Relaxed structures from a DFT study of acetic acid adsorbed on fluorinated bixbyite Y2O3(111), with 3.1 bridging F per nm²

They can include metastable forms and reference structures, such as a clean host or a free molecule. Learned potentials proposed many of the starting structures, and made any amorphous part.

A slab (C2F12H4O68Y48), relaxed in r2SCAN+rVV10 with the first 43 atoms held:
134
Lattice="14.9658 0 0 -7.4829 12.9608 0 0 0 30" pbc="T T F"
F 4.047 0.017 5.001
F 12.923 3.493 5
F 5.474 9.456 5.006
F 0.049 6.609 5.212
F -1.782 9.61 5.212
F 1.732 9.696 5.212
O 3.622 6.319 5.573
O -3.82 6.661 5.574
O 0.197 12.935 5.573
O 10.936 0.109 5.799
O 9.258 3.16 5.781
O 2.113 3.43 5.799
O 5.593 3.358 5.781
O 7.597 6.435 5.781
O 9.4 9.412 5.8
Y -1.974 5.538 6.064
Y 3.67 8.479 6.064
Y -1.698 11.896 6.064
Y 3.773 2.04 6.223
Y 7.346 2.067 6.154
Y 11.31 2.242 6.223
Y 9.499 5.325 6.154
Y 5.602 5.561 6.154
Y 7.366 8.671 6.223
Y 0 8.637 6.348
Y 1.764 5.469 6.401
Y -3.626 8.694 6.401
Y 1.86 11.75 6.401
Y 0.272 2.369 6.498
Y -5.563 11.536 6.499
Y 5.291 12.004 6.497
O 1.866 0.789 6.745
O 13.347 1.215 6.743
O 7.237 10.947 6.746
O 5.519 0.789 7.097
O 11.52 4.381 7.097
O -0.263 4.499 7.071
O 5.409 7.783 7.095
O 3.713 10.479 7.072
O -3.451 10.934 7.072
O -1.658 7.551 7.281
O 1.77 7.746 7.28
O -0.112 10.617 7.281
O 7.585 2.322 8.296
O 5.708 5.232 8.295
O 9.17 5.406 8.3
O 11.044 1.952 8.46
O 3.651 2.418 8.457
O 7.755 8.588 8.461
O 2.037 5.14 8.611
O -4.038 8.623 8.618
O 2.009 12.152 8.618
O 0.251 2.141 8.719
O -5.748 11.667 8.722
O 5.491 12.101 8.725
Y 2.119 0.93 9.098
Y 13.099 1.364 9.091
Y 7.229 10.66 9.099
Y 5.634 1.337 9.182
Y 10.996 4.216 9.189
Y 5.822 7.412 9.187
Y 0.007 4.322 9.3
Y 7.486 4.321 9.346
Y -3.737 10.792 9.305
Y 3.721 10.793 9.319
Y 9.152 1.233 9.45
Y 3.978 4.419 9.445
Y 1.879 7.265 9.499
Y 9.328 7.309 9.451
Y -2.116 7.704 9.508
Y 0.261 10.948 9.508
O -0.254 6.488 9.877
O 1.97 9.484 9.866
O -1.727 9.931 9.881
O 4.032 0.009 9.999
O 12.945 3.482 9.995
O 5.472 9.468 10
O 7.213 0.08 10.159
O 11.311 6.22 10.172
O 3.939 6.667 10.156
O 5.795 3.223 10.368
O 9.284 3.402 10.374
O 7.38 6.333 10.372
O 13.195 0.879 11.327
O 1.652 1.089 11.33
O 7.607 10.984 11.33
O 9.57 0.845 11.541
O 0.28 4.153 11.533
O 3.45 4.232 11.53
O 9.439 7.853 11.536
O -4.008 10.639 11.541
O 3.713 11.112 11.577
O 1.647 7.368 11.801
O 0.262 10.712 11.816
O -1.856 7.851 11.85
Y -0.257 6.275 12.105
Y 2.154 9.524 12.147
Y -1.886 10.065 12.1
Y -1.746 3.177 12.2
Y 5.609 9.853 12.207
Y -3.863 12.893 12.205
Y -7.476 12.956 12.258
Y 3.659 6.369 12.393
Y -3.773 6.609 12.407
Y 0.102 12.958 12.375
Y 11.339 0.18 12.528
Y 9.373 3.079 12.524
Y 5.458 3.31 12.517
Y 7.623 6.577 12.522
Y 1.971 3.085 12.553
Y 9.178 9.707 12.555
O -2.098 5.214 12.81
O 4.045 8.5 12.787
O -1.917 12.185 12.816
O 7.37 2.211 12.877
O 9.384 5.285 12.887
O 5.711 5.47 12.886
O 3.81 1.956 13.063
O 11.37 2.329 13.051
O 7.279 8.681 13.062
F -0.052 2.031 13.4
F 5.748 11.906 13.405
F -5.695 11.986 13.403
F 2.043 5.133 13.631
F -4.061 8.605 13.642
F 2 12.33 13.797
O 1.252 9.289 14.352
H 1.839 11.469 15.003
C 1.35 9.685 15.516
O 1.706 10.9 15.834
H 1.267 7.77 16.433
C 1.034 8.803 16.679
H -0.039 8.873 16.876
H 1.563 9.127 17.571

A slab (C2F12H4O68Y48), relaxed in r2SCAN+rVV10 with the first 43 atoms held:
134
Lattice="14.9658 0 0 -7.4829 12.9608 0 0 0 30" pbc="T T F"
F 4.047 0.017 5.001
F 12.923 3.493 5
F 5.474 9.456 5.006
F 0.049 6.609 5.212
F -1.782 9.61 5.212
F 1.732 9.696 5.212
O 3.622 6.319 5.573
O -3.82 6.661 5.574
O 0.197 12.935 5.573
O 10.936 0.109 5.799
O 9.258 3.16 5.781
O 2.113 3.43 5.799
O 5.593 3.358 5.781
O 7.597 6.435 5.781
O 9.4 9.412 5.8
Y -1.974 5.538 6.064
Y 3.67 8.479 6.064
Y -1.698 11.896 6.064
Y 3.773 2.04 6.223
Y 7.346 2.067 6.154
Y 11.31 2.242 6.223
Y 9.499 5.325 6.154
Y 5.602 5.561 6.154
Y 7.366 8.671 6.223
Y 0 8.637 6.348
Y 1.764 5.469 6.401
Y -3.626 8.694 6.401
Y 1.86 11.75 6.401
Y 0.272 2.369 6.498
Y -5.563 11.536 6.499
Y 5.291 12.004 6.497
O 1.866 0.789 6.745
O 13.347 1.215 6.743
O 7.237 10.947 6.746
O 5.519 0.789 7.097
O 11.52 4.381 7.097
O -0.263 4.499 7.071
O 5.409 7.783 7.095
O 3.713 10.479 7.072
O -3.451 10.934 7.072
O -1.658 7.551 7.281
O 1.77 7.746 7.28
O -0.112 10.617 7.281
O 7.587 2.312 8.299
O 5.715 5.233 8.294
O 9.17 5.407 8.302
O 11.044 1.943 8.461
O 3.655 2.421 8.453
O 7.762 8.582 8.459
O 2.038 5.145 8.615
O -4.043 8.608 8.619
O 1.998 12.139 8.619
O 0.248 2.154 8.723
O -5.751 11.67 8.716
O 5.498 12.105 8.718
Y 2.119 0.935 9.095
Y 13.102 1.361 9.077
Y 7.234 10.656 9.089
Y 5.638 1.332 9.185
Y 10.985 4.21 9.19
Y 5.824 7.41 9.184
Y 0.011 4.35 9.317
Y 7.486 4.316 9.348
Y -3.736 10.788 9.294
Y 3.73 10.796 9.297
Y 3.979 4.421 9.438
Y 9.146 1.215 9.457
Y 1.876 7.277 9.506
Y 9.33 7.303 9.462
Y -2.113 7.67 9.526
Y 0.23 10.924 9.518
O -0.224 6.507 9.863
O 1.981 9.505 9.892
O -1.751 9.904 9.896
O 4.031 0.016 9.985
O 12.94 3.479 10.012
O 5.481 9.465 9.989
O 7.208 0.045 10.173
O 11.296 6.19 10.201
O 3.939 6.678 10.16
O 5.8 3.22 10.368
O 9.278 3.386 10.368
O 7.383 6.337 10.374
O 13.2 0.885 11.329
O 1.645 1.097 11.324
O 7.606 10.986 11.319
O 3.447 4.234 11.509
O -4.057 10.673 11.495
O 3.758 11.126 11.52
O 9.552 0.841 11.55
O 0.24 4.172 11.582
O 9.439 7.872 11.565
O 1.655 7.434 11.839
O -1.896 7.787 11.831
O 0.209 10.622 11.852
Y 2.182 9.616 12.123
Y -1.979 10.012 12.132
Y -1.731 3.055 12.159
Y -0.182 6.329 12.213
Y 5.616 9.856 12.196
Y -3.862 12.901 12.188
Y -7.469 12.949 12.253
Y 3.672 6.389 12.401
Y -3.853 6.686 12.445
Y 0.102 12.894 12.401
Y 9.354 3.063 12.515
Y 5.462 3.304 12.517
Y 7.599 6.579 12.526
Y 9.158 9.759 12.544
Y 11.291 0.135 12.556
Y 1.982 3.107 12.56
O 9.344 5.276 12.849
O 4.03 8.54 12.8
O -1.938 12.152 12.804
O 7.362 2.176 12.88
O 5.705 5.472 12.879
O 11.366 2.306 13.038
O -2.172 5.114 12.991
O 3.812 1.961 13.051
O 7.279 8.694 13.059
F -0.05 2 13.396
F 5.749 11.9 13.391
F -5.7 11.998 13.403
F -3.923 8.857 13.539
F 2.166 5.123 13.62
F 2.018 12.04 13.58
C -1.862 5.545 14.34
O -0.761 6.272 14.367
O -3.05 6.4 14.671
H -1.058 3.689 15.051
H -2.679 7.193 15.075
H 12.135 3.821 15.211
C -1.888 4.362 15.288
H -1.743 4.717 16.308

A slab (C2F12H4O68Y48), relaxed in r2SCAN+rVV10 with the first 43 atoms held:
134
Lattice="14.9658 0 0 -7.4829 12.9608 0 0 0 30" pbc="T T F"
F 4.047 0.017 5.001
F 12.923 3.493 5
F 5.474 9.456 5.006
F 0.049 6.609 5.212
F -1.782 9.61 5.212
F 1.732 9.696 5.212
O 3.622 6.319 5.573
O -3.82 6.661 5.574
O 0.197 12.935 5.573
O 10.936 0.109 5.799
O 9.258 3.16 5.781
O 2.113 3.43 5.799
O 5.593 3.358 5.781
O 7.597 6.435 5.781
O 9.4 9.412 5.8
Y -1.974 5.538 6.064
Y 3.67 8.479 6.064
Y -1.698 11.896 6.064
Y 3.773 2.04 6.223
Y 7.346 2.067 6.154
Y 11.31 2.242 6.223
Y 9.499 5.325 6.154
Y 5.602 5.561 6.154
Y 7.366 8.671 6.223
Y 0 8.637 6.348
Y 1.764 5.469 6.401
Y -3.626 8.694 6.401
Y 1.86 11.75 6.401
Y 0.272 2.369 6.498
Y -5.563 11.536 6.499
Y 5.291 12.004 6.497
O 1.866 0.789 6.745
O 13.347 1.215 6.743
O 7.237 10.947 6.746
O 5.519 0.789 7.097
O 11.52 4.381 7.097
O -0.263 4.499 7.071
O 5.409 7.783 7.095
O 3.713 10.479 7.072
O -3.451 10.934 7.072
O -1.658 7.551 7.281
O 1.77 7.746 7.28
O -0.112 10.617 7.281
O 7.585 2.322 8.296
O 5.708 5.232 8.295
O 9.17 5.406 8.3
O 11.044 1.952 8.46
O 3.651 2.418 8.457
O 7.755 8.588 8.461
O 2.037 5.14 8.611
O -4.038 8.623 8.618
O 2.009 12.152 8.618
O 0.251 2.141 8.719
O -5.748 11.667 8.722
O 5.491 12.101 8.725
Y 2.119 0.93 9.097
Y 13.099 1.364 9.091
Y 7.228 10.66 9.1
Y 5.634 1.337 9.182
Y 10.996 4.216 9.189
Y 5.821 7.412 9.187
Y 0.007 4.322 9.3
Y 7.486 4.321 9.346
Y -3.737 10.792 9.305
Y 3.721 10.793 9.32
Y 9.152 1.233 9.449
Y 3.978 4.419 9.445
Y 1.879 7.266 9.499
Y 9.328 7.309 9.451
Y -2.116 7.704 9.508
Y 0.261 10.948 9.508
O -0.254 6.488 9.877
O 1.969 9.485 9.866
O -1.727 9.931 9.882
O 4.032 0.009 9.999
O 12.945 3.482 9.995
O 5.471 9.468 10.001
O 7.213 0.079 10.159
O 11.311 6.22 10.173
O 3.939 6.667 10.157
O 5.795 3.223 10.368
O 9.284 3.402 10.374
O 7.38 6.333 10.372
O 13.195 0.879 11.327
O 1.652 1.089 11.33
O 7.606 10.984 11.33
O 9.571 0.846 11.54
O 0.28 4.152 11.532
O 3.45 4.232 11.531
O 9.439 7.852 11.536
O -4.008 10.639 11.541
O 3.712 11.112 11.578
O 1.647 7.369 11.801
O 0.262 10.712 11.817
O -1.856 7.851 11.851
Y -0.256 6.274 12.105
Y 2.154 9.524 12.148
Y -1.886 10.065 12.101
Y -1.746 3.177 12.199
Y 5.609 9.852 12.207
Y -3.864 12.893 12.204
Y -7.476 12.955 12.258
Y 3.659 6.369 12.393
Y -3.773 6.609 12.407
Y 0.102 12.958 12.374
Y 11.339 0.181 12.527
Y 9.373 3.079 12.523
Y 5.458 3.31 12.517
Y 7.623 6.577 12.522
Y 1.971 3.085 12.552
Y 9.178 9.707 12.555
O -2.098 5.215 12.811
O 4.044 8.5 12.79
O -1.917 12.186 12.815
O 7.37 2.211 12.877
O 9.384 5.285 12.887
O 5.71 5.47 12.886
O 3.81 1.956 13.063
O 11.37 2.329 13.05
O 7.279 8.681 13.062
F -0.052 2.031 13.399
F 5.748 11.906 13.405
F -5.695 11.986 13.403
F 2.04 5.134 13.628
F -4.062 8.604 13.641
F 2.001 12.334 13.796
O 1.263 9.291 14.359
H 1.849 11.474 15.001
C 1.384 9.685 15.522
O 1.725 10.906 15.834
H 0.469 7.996 16.437
C 1.179 8.779 16.69
H 2.138 8.304 16.912
H 0.863 9.333 17.57

A slab (C2F12H4O68Y48), relaxed in r2SCAN+rVV10 with the first 43 atoms held:
134
Lattice="14.9658 0 0 -7.4829 12.9608 0 0 0 30" pbc="T T F"
F 4.047 0.017 5.001
F 12.923 3.493 5
F 5.474 9.456 5.006
F 0.049 6.609 5.212
F -1.782 9.61 5.212
F 1.732 9.696 5.212
O 3.622 6.319 5.573
O -3.82 6.661 5.574
O 0.197 12.935 5.573
O 10.936 0.109 5.799
O 9.258 3.16 5.781
O 2.113 3.43 5.799
O 5.593 3.358 5.781
O 7.597 6.435 5.781
O 9.4 9.412 5.8
Y -1.974 5.538 6.064
Y 3.67 8.479 6.064
Y -1.698 11.896 6.064
Y 3.773 2.04 6.223
Y 7.346 2.067 6.154
Y 11.31 2.242 6.223
Y 9.499 5.325 6.154
Y 5.602 5.561 6.154
Y 7.366 8.671 6.223
Y 0 8.637 6.348
Y 1.764 5.469 6.401
Y -3.626 8.694 6.401
Y 1.86 11.75 6.401
Y 0.272 2.369 6.498
Y -5.563 11.536 6.499
Y 5.291 12.004 6.497
O 1.866 0.789 6.745
O 13.347 1.215 6.743
O 7.237 10.947 6.746
O 5.519 0.789 7.097
O 11.52 4.381 7.097
O -0.263 4.499 7.071
O 5.409 7.783 7.095
O 3.713 10.479 7.072
O -3.451 10.934 7.072
O -1.658 7.551 7.281
O 1.77 7.746 7.28
O -0.112 10.617 7.281
O 7.588 2.318 8.3
O 5.715 5.234 8.299
O 9.171 5.412 8.306
O 11.039 1.943 8.458
O 3.655 2.429 8.454
O 7.764 8.579 8.465
O 2.039 5.148 8.617
O -4.046 8.61 8.621
O 1.997 12.142 8.62
O 0.25 2.151 8.719
O -5.753 11.673 8.715
O 5.495 12.098 8.713
Y 2.12 0.936 9.091
Y 13.1 1.353 9.062
Y 7.234 10.654 9.087
Y 5.639 1.339 9.185
Y 10.988 4.215 9.194
Y 5.831 7.409 9.187
Y 0.011 4.347 9.313
Y -3.733 10.794 9.29
Y 3.726 10.793 9.299
Y 7.489 4.319 9.353
Y 3.98 4.426 9.449
Y 9.147 1.218 9.46
Y 1.875 7.278 9.508
Y 9.339 7.301 9.481
Y -2.12 7.672 9.525
Y 0.226 10.928 9.521
O -0.227 6.502 9.892
O 1.974 9.505 9.891
O -1.753 9.909 9.897
O 4.032 0.026 9.981
O 12.946 3.464 9.985
O 5.479 9.462 9.99
O 7.208 0.054 10.175
O 11.293 6.195 10.211
O 3.941 6.68 10.166
O 5.798 3.226 10.373
O 9.282 3.395 10.378
O 7.392 6.338 10.39
O 13.203 0.853 11.309
O 1.642 1.1 11.323
O 7.608 10.979 11.317
O 3.447 4.248 11.531
O -4.067 10.696 11.479
O 3.749 11.116 11.525
O 9.556 0.845 11.553
O 0.244 4.159 11.561
O 9.462 7.865 11.594
O 1.652 7.43 11.821
O -1.906 7.788 11.803
O 0.206 10.632 11.852
Y -1.712 3.011 12.118
Y 2.166 9.608 12.127
Y -1.988 10.016 12.139
Y -0.196 6.334 12.208
Y 5.611 9.847 12.197
Y -3.86 12.909 12.183
Y -7.467 12.936 12.25
Y 3.658 6.395 12.4
Y 0.103 12.902 12.402
Y 1.971 3.101 12.549
Y 9.376 3.071 12.525
Y 5.467 3.311 12.524
Y 7.617 6.576 12.543
Y -3.814 6.708 12.481
Y 9.164 9.768 12.538
Y 11.288 0.124 12.558
O -2.142 5.061 12.846
O 4.02 8.538 12.809
O -1.94 12.159 12.805
O 7.374 2.191 12.884
O 9.382 5.288 12.897
O 5.704 5.48 12.891
O 11.387 2.296 13.037
O 3.81 1.971 13.054
O 7.283 8.692 13.056
F -0.05 1.992 13.395
F 5.752 11.89 13.39
F -5.699 12.001 13.404
F -3.87 8.958 13.496
F 2.015 5.167 13.582
F 2.013 12.055 13.591
H -2.277 5.26 13.791
O -0.655 7.202 14.335
O -2.813 6.735 14.721
C -1.731 7.332 14.993
H -2.411 9.108 15.92
C -1.744 8.277 16.164
H -0.749 8.652 16.392
H -2.173 7.779 17.033

A slab (C2F12H4O68Y48), relaxed in r2SCAN+rVV10 with the first 43 atoms held:
134
Lattice="14.9658 0 0 -7.4829 12.9608 0 0 0 30" pbc="T T F"
F 4.047 0.017 5.001
F 12.923 3.493 5
F 5.474 9.456 5.006
F 0.049 6.609 5.212
F -1.782 9.61 5.212
F 1.732 9.696 5.212
O 3.622 6.319 5.573
O -3.82 6.661 5.574
O 0.197 12.935 5.573
O 10.936 0.109 5.799
O 9.258 3.16 5.781
O 2.113 3.43 5.799
O 5.593 3.358 5.781
O 7.597 6.435 5.781
O 9.4 9.412 5.8
Y -1.974 5.538 6.064
Y 3.67 8.479 6.064
Y -1.698 11.896 6.064
Y 3.773 2.04 6.223
Y 7.346 2.067 6.154
Y 11.31 2.242 6.223
Y 9.499 5.325 6.154
Y 5.602 5.561 6.154
Y 7.366 8.671 6.223
Y 0 8.637 6.348
Y 1.764 5.469 6.401
Y -3.626 8.694 6.401
Y 1.86 11.75 6.401
Y 0.272 2.369 6.498
Y -5.563 11.536 6.499
Y 5.291 12.004 6.497
O 1.866 0.789 6.745
O 13.347 1.215 6.743
O 7.237 10.947 6.746
O 5.519 0.789 7.097
O 11.52 4.381 7.097
O -0.263 4.499 7.071
O 5.409 7.783 7.095
O 3.713 10.479 7.072
O -3.451 10.934 7.072
O -1.658 7.551 7.281
O 1.77 7.746 7.28
O -0.112 10.617 7.281
O 7.583 2.316 8.293
O 5.719 5.222 8.287
O 9.167 5.399 8.292
O 11.051 1.953 8.455
O 3.656 2.406 8.456
O 7.752 8.594 8.457
O 2.042 5.126 8.609
O -4.044 8.631 8.616
O 1.998 12.146 8.621
O 0.256 2.148 8.728
O -5.74 11.664 8.731
O 5.482 12.101 8.731
Y 2.111 0.932 9.077
Y 13.102 1.367 9.1
Y 7.222 10.661 9.105
Y 5.643 1.336 9.181
Y 10.999 4.219 9.187
Y 5.829 7.409 9.181
Y 0.007 4.346 9.329
Y 7.491 4.321 9.344
Y -3.719 10.773 9.32
Y 3.706 10.79 9.338
Y 9.162 1.238 9.419
Y 3.988 4.412 9.438
Y 9.324 7.307 9.435
Y 1.899 7.243 9.487
Y -2.121 7.695 9.501
Y 0.24 10.943 9.518
O -0.252 6.511 9.891
O 1.942 9.475 9.901
O -1.722 9.917 9.885
O 4.035 0.008 10.014
O -2.013 3.49 10.005
O 5.461 9.464 10.007
O 3.976 6.641 10.139
O 7.212 0.085 10.188
O 11.287 6.212 10.157
O 5.807 3.212 10.366
O 9.286 3.403 10.366
O 7.385 6.328 10.364
O 13.191 0.884 11.328
O 1.653 1.071 11.334
O 7.598 10.992 11.332
O 9.605 0.87 11.501
O 3.469 4.203 11.522
O 9.423 7.874 11.506
O 0.295 4.199 11.573
O -3.958 10.672 11.607
O 3.678 11.095 11.59
O 1.733 7.279 11.708
O -1.94 7.845 11.793
O 0.237 10.755 11.834
Y -3.987 12.926 12.145
Y -1.736 3.215 12.213
Y -0.256 6.391 12.169
Y 2.078 9.441 12.158
Y 5.565 9.844 12.214
Y -1.863 9.974 12.192
Y 7.451 12.957 12.264
Y 7.754 0.017 12.368
Y 3.684 6.348 12.384
Y -3.793 6.608 12.399
Y 9.39 3.096 12.518
Y 5.473 3.29 12.51
Y 7.62 6.579 12.511
Y 11.328 0.166 12.558
Y 1.972 3.118 12.571
Y 9.16 9.7 12.557
O -2.091 5.25 12.818
O 3.996 8.497 12.812
O 7.395 2.189 12.884
O 9.373 5.286 12.874
O 5.738 5.441 12.871
O 11.376 2.341 13.045
O -1.924 12.274 13.048
O 3.817 1.922 13.061
O 7.258 8.681 13.05
F -0.046 2.037 13.396
F 5.735 11.901 13.409
F -5.719 12.002 13.405
F 2.179 5.087 13.686
O 0.375 8.357 13.723
F -4.17 8.537 13.658
F 2.011 12.381 13.729
H -1.971 12.361 14.007
O -1.266 9.674 14.449
C -0.287 8.929 14.664
C 0.176 8.693 16.074
H 0.401 7.637 16.222
H 1.11 9.239 16.226
H -0.561 9.038 16.793

A slab (C2F12H4O68Y48), relaxed in r2SCAN+rVV10 with the first 43 atoms held:
134
Lattice="14.9658 0 0 -7.4829 12.9608 0 0 0 30" pbc="T T F"
F 4.047 0.017 5.001
F 12.923 3.493 5
F 5.474 9.456 5.006
F 0.049 6.609 5.212
F -1.782 9.61 5.212
F 1.732 9.696 5.212
O 3.622 6.319 5.573
O -3.82 6.661 5.574
O 0.197 12.935 5.573
O 10.936 0.109 5.799
O 9.258 3.16 5.781
O 2.113 3.43 5.799
O 5.593 3.358 5.781
O 7.597 6.435 5.781
O 9.4 9.412 5.8
Y -1.974 5.538 6.064
Y 3.67 8.479 6.064
Y -1.698 11.896 6.064
Y 3.773 2.04 6.223
Y 7.346 2.067 6.154
Y 11.31 2.242 6.223
Y 9.499 5.325 6.154
Y 5.602 5.561 6.154
Y 7.366 8.671 6.223
Y 0 8.637 6.348
Y 1.764 5.469 6.401
Y -3.626 8.694 6.401
Y 1.86 11.75 6.401
Y 0.272 2.369 6.498
Y -5.563 11.536 6.499
Y 5.291 12.004 6.497
O 1.866 0.789 6.745
O 13.347 1.215 6.743
O 7.237 10.947 6.746
O 5.519 0.789 7.097
O 11.52 4.381 7.097
O -0.263 4.499 7.071
O 5.409 7.783 7.095
O 3.713 10.479 7.072
O -3.451 10.934 7.072
O -1.658 7.551 7.281
O 1.77 7.746 7.28
O -0.112 10.617 7.281
O 7.577 2.319 8.292
O 5.699 5.232 8.292
O 9.148 5.393 8.288
O 11.052 1.945 8.457
O 3.651 2.41 8.455
O 7.74 8.588 8.455
O 2.038 5.153 8.62
O -4.062 8.625 8.61
O 2.015 12.144 8.616
O 0.258 2.158 8.731
O -5.747 11.661 8.729
O 5.491 12.096 8.73
Y 2.12 0.926 9.101
Y 13.106 1.371 9.104
Y 7.237 10.663 9.077
Y 5.639 1.322 9.187
Y 10.987 4.204 9.182
Y 5.82 7.402 9.18
Y 7.481 4.309 9.344
Y 0.01 4.352 9.338
Y -3.72 10.777 9.33
Y 3.708 10.792 9.319
Y 9.151 1.228 9.435
Y 3.977 4.403 9.419
Y 9.312 7.297 9.438
Y 1.876 7.278 9.517
Y -2.157 7.69 9.487
Y 0.244 10.947 9.501
O -0.246 6.537 9.902
O 1.969 9.489 9.883
O -1.715 9.918 9.891
O -2.015 3.495 10.007
O 5.475 9.458 10.014
O -3.451 12.955 10.006
O 11.248 6.193 10.139
O 7.221 0.076 10.157
O 3.952 6.669 10.188
O 5.789 3.214 10.366
O 9.273 3.397 10.364
O 7.362 6.323 10.366
O 13.206 0.88 11.332
O 1.655 1.091 11.329
O 7.586 10.99 11.334
O 9.592 0.859 11.505
O 3.436 4.204 11.5
O 9.39 7.851 11.522
O 0.29 4.225 11.59
O -3.992 10.601 11.574
O 3.74 11.049 11.607
O -2.042 7.817 11.709
O 1.714 7.374 11.834
O 0.285 10.716 11.792
Y 5.707 9.947 12.145
Y -1.738 3.216 12.213
Y -0.343 6.438 12.159
Y 2.09 9.582 12.189
Y -1.817 9.984 12.169
Y -3.827 12.852 12.213
Y 0.015 0.026 12.264
Y 3.622 6.233 12.367
Y 11.14 6.593 12.384
Y 0.139 12.939 12.399
Y 9.372 3.068 12.511
Y 5.472 3.277 12.518
Y 7.598 6.573 12.51
Y 11.305 0.175 12.557
Y 1.965 3.063 12.558
Y 9.199 9.69 12.572
O -2.119 5.248 12.812
O -1.888 12.143 12.819
O 7.376 2.197 12.873
O 9.328 5.267 12.871
O 5.684 5.458 12.883
O 3.825 1.935 13.045
O 11.375 2.332 13.049
O 4.111 8.486 13.047
O 7.241 8.69 13.061
F -0.042 2.04 13.408
F 5.773 11.909 13.405
F -5.693 11.978 13.396
F 2.24 5.023 13.73
F -4.168 8.524 13.688
O -0.44 8.481 13.728
F 1.997 12.307 13.661
H 4.21 8.483 14.007
O 1.53 9.232 14.443
C 0.38 8.796 14.666
C -0.073 8.591 16.084
H -1.133 8.819 16.183
H 0.056 7.533 16.33
H 0.524 9.181 16.773

A slab (F12O66Y48), relaxed in r2SCAN+rVV10 with the first 43 atoms held:
126
Lattice="14.9658 0 0 -7.4829 12.9608 0 0 0 26" pbc="T T F"
F 4.047 0.017 5.001
F 12.923 3.493 5
F 5.474 9.456 5.006
F 0.049 6.609 5.212
F -1.782 9.61 5.212
F 1.732 9.696 5.212
O 3.622 6.319 5.573
O -3.82 6.661 5.574
O 0.197 12.935 5.573
O 10.936 0.109 5.799
O 9.258 3.16 5.781
O 2.113 3.43 5.799
O 5.593 3.358 5.781
O 7.597 6.435 5.781
O 9.4 9.412 5.8
Y -1.974 5.538 6.064
Y 3.67 8.479 6.064
Y -1.698 11.896 6.064
Y 3.773 2.04 6.223
Y 7.346 2.067 6.154
Y 11.31 2.242 6.223
Y 9.499 5.325 6.154
Y 5.602 5.561 6.154
Y 7.366 8.671 6.223
Y 0 8.637 6.348
Y 1.764 5.469 6.401
Y -3.626 8.694 6.401
Y 1.86 11.75 6.401
Y 0.272 2.369 6.498
Y -5.563 11.536 6.499
Y 5.291 12.004 6.497
O 1.866 0.789 6.745
O 13.347 1.215 6.743
O 7.237 10.947 6.746
O 5.519 0.789 7.097
O 11.52 4.381 7.097
O -0.263 4.499 7.071
O 5.409 7.783 7.095
O 3.713 10.479 7.072
O -3.451 10.934 7.072
O -1.658 7.551 7.281
O 1.77 7.746 7.28
O -0.112 10.617 7.281
O 7.582 2.316 8.3
O 5.699 5.232 8.3
O 9.166 5.404 8.3
O 11.039 1.946 8.461
O 3.651 2.423 8.461
O 7.758 8.583 8.46
O 2.037 5.15 8.617
O -4.039 8.617 8.617
O 2.001 12.146 8.617
O 0.25 2.142 8.717
O -5.75 11.669 8.719
O 5.499 12.101 8.717
Y 2.118 0.932 9.097
Y 13.097 1.363 9.096
Y 7.233 10.657 9.097
Y 5.635 1.334 9.188
Y 10.99 4.208 9.188
Y 5.823 7.41 9.187
Y 0.003 4.321 9.297
Y 7.483 4.317 9.347
Y -3.74 10.793 9.298
Y 3.736 10.8 9.297
Y 9.147 1.225 9.457
Y 3.972 4.423 9.457
Y 1.873 7.279 9.51
Y 9.329 7.305 9.457
Y -2.114 7.694 9.51
Y 0.24 10.94 9.51
O -0.239 6.487 9.882
O 1.981 9.506 9.882
O -1.743 9.92 9.882
O 4.03 0.011 9.994
O 12.939 3.48 9.993
O 5.48 9.461 9.993
O 7.21 0.057 10.173
O 11.309 6.212 10.172
O 3.929 6.684 10.172
O 5.79 3.223 10.375
O 9.276 3.399 10.375
O 7.381 6.331 10.375
O 13.191 0.876 11.328
O 1.649 1.095 11.328
O 7.608 10.981 11.328
O 9.557 0.852 11.549
O 0.273 4.136 11.518
O 3.444 4.254 11.548
O 9.447 7.847 11.548
O -4.035 10.652 11.519
O 3.762 11.125 11.518
O 1.627 7.443 11.839
O -1.848 7.826 11.84
O 0.221 10.644 11.84
Y -0.239 6.255 12.112
Y 2.183 9.622 12.112
Y -1.944 10.036 12.112
Y -1.758 3.16 12.2
Y 5.622 9.854 12.2
Y -3.864 12.899 12.201
Y 7.483 12.958 12.256
Y 3.646 6.402 12.401
Y -3.76 6.598 12.402
Y 0.113 12.914 12.402
Y 11.309 0.15 12.548
Y 1.961 3.088 12.548
Y 9.364 3.066 12.525
Y 5.458 3.314 12.525
Y 7.626 6.572 12.525
Y 9.178 9.714 12.548
O -2.092 5.203 12.809
O 4.02 8.544 12.809
O -1.928 12.166 12.81
O 7.363 2.189 12.888
O 9.385 5.279 12.888
O 5.699 5.485 12.888
O 3.806 1.964 13.057
O 11.359 2.31 13.057
O 7.283 8.678 13.057
F -0.055 2.03 13.399
F 5.75 11.895 13.399
F -5.696 11.989 13.399
F 1.945 5.186 13.577
F -3.965 8.677 13.578
F 2.017 12.049 13.578
